Relaxed structures: GaAs/In0.3125Ga0.6875As on In0.15Ga0.85As(001)

Each layer is strained to the substrate's lattice, and an alloy is one quasirandom cell.

Bulk GaAs, strained in its (001) plane (GaAs), relaxed in r2SCAN+rVV10:
{"group": "I-4m2", "cell": {"a": 4.042, "c": 5.591}, "sites": [["As", "2d", 0, 0.5, 0.75], ["Ga", "2a", 0, 0, 0]]}

Bulk In0.3125Ga0.6875As, strained in its (001) plane (16 As, 11 Ga and 5 In atoms), relaxed in r2SCAN+rVV10:
32
Lattice="8.0836 0 0 0 8.0836 0 0 0 11.7189" pbc="T T T"
In 0.01 4.078 0.729
Ga 4.039 4.086 0.734
In 0.012 8.042 0.731
In 4.033 8.053 0.733
As 5.973 4.151 2.215
As 2.112 4.042 2.287
As 6.066 7.98 2.309
As 2.022 0.005 2.381
In 6.05 2.046 3.736
Ga 2.037 6.046 3.74
Ga 6.047 6.043 3.735
Ga 2.038 2.04 3.754
As 8.069 6.043 5.132
As 0.087 2.03 5.239
As 4.057 6.059 5.153
As 3.957 2.022 5.26
Ga 4.044 4.073 6.591
Ga 8.081 4.07 6.592
Ga 4.042 8.049 6.591
Ga 8.081 8.047 6.592
As 2.023 4.141 7.947
As 6.045 0 8.029
As 6.059 4.04 8.007
As 2.033 7.981 7.97
In 2.043 2.034 9.449
Ga 2.039 6.045 9.434
Ga 6.043 6.047 9.438
Ga 6.039 2.038 9.451
As 0.013 6.061 10.779
As 7.988 2.017 10.896
As 4.025 5.977 10.875
As 4.133 2.119 10.993

A superlattice of the two layers (48 As, 39 Ga and 9 In atoms), relaxed in r2SCAN:
96
Lattice="8.0836 0 0 0 8.0836 0 0 0 34.3501" pbc="T T T"
Ga 0.025 4.058 0.717
Ga 4.021 4.057 0.731
Ga 0.024 8.069 0.673
Ga 4.022 8.068 0.717
As 6.074 -0.001 2.069
As 6.068 4.043 2.088
As 2.019 4.061 2.136
As 2.012 8.065 2.115
Ga 2.018 2.017 3.491
Ga 6.067 2.018 3.478
Ga 2.018 6.067 3.527
Ga 6.067 6.066 3.48
As 4.046 2.019 4.877
As 8.081 2.02 4.881
As 4.053 6.066 4.889
As 8.073 6.064 4.894
Ga 4.046 0.002 6.276
Ga 8.08 0.002 6.276
Ga 4.046 4.04 6.276
Ga 8.08 4.039 6.276
As 2.02 0 7.661
As 6.064 0.002 7.667
As 2.018 4.041 7.666
As 6.065 4.04 7.671
Ga 2.017 2.018 9.056
Ga 6.066 2.017 9.056
Ga 2.017 6.066 9.057
Ga 6.065 6.066 9.057
As 4.044 2.017 10.436
As 4.043 6.066 10.441
As 8.08 2.011 10.455
As 8.082 6.072 10.46
Ga 4.044 0.003 11.833
Ga 4.044 4.038 11.819
Ga 8.078 4.039 11.833
Ga 8.078 0.003 11.874
As 2.044 0.008 13.242
As 2.026 4.033 13.2
As 6.054 4.039 13.221
As 6.036 0.001 13.263
Ga 2.041 2.041 14.628
Ga 6.036 2.04 14.645
Ga 2.039 6.043 14.591
Ga 6.036 6.042 14.637
As 0.02 6.058 15.939
As 0.005 2.022 15.972
As 4.011 5.973 16.04
As 4.03 2.116 16.074
In 0.03 4.056 17.569
Ga 4.008 4.062 17.571
In 0.037 8.066 17.562
In 4.008 8.071 17.569
As 5.969 4.129 19.018
As 2.108 4.037 19.142
As 6.067 7.994 19.109
As 2.02 0.006 19.233
Ga 6.045 6.041 20.523
Ga 2.038 2.039 20.596
In 6.05 2.043 20.556
Ga 2.034 6.045 20.573
As 8.057 6.043 21.939
As 4.065 6.058 21.96
As 0.082 2.031 22.059
As 3.963 2.021 22.082
Ga 4.047 4.076 23.399
Ga 8.077 4.073 23.399
Ga 4.046 8.045 23.398
Ga 8.077 8.044 23.397
As 2.022 4.141 24.746
As 6.046 0 24.83
As 6.06 4.043 24.81
As 2.032 7.981 24.765
In 2.042 2.032 26.246
Ga 6.042 2.037 26.241
Ga 2.038 6.047 26.223
Ga 6.047 6.049 26.229
As 0.014 6.061 27.566
As 7.985 2.014 27.689
As 4.028 5.981 27.653
As 4.139 2.117 27.778
In 0.009 4.081 29.23
Ga 4.044 4.091 29.22
In 0.01 8.037 29.236
In 4.041 8.05 29.23
As 5.97 4.166 30.709
As 2.12 4.047 30.762
As 6.065 7.965 30.815
As 2.029 0.005 30.866
Ga 2.048 2.049 32.219
In 6.048 2.051 32.205
Ga 2.045 6.044 32.214
Ga 6.045 6.037 32.256
As 0.014 6.037 33.616
As 0.096 2.046 33.683
As 3.956 2.027 33.726
As 4.033 6.056 33.659
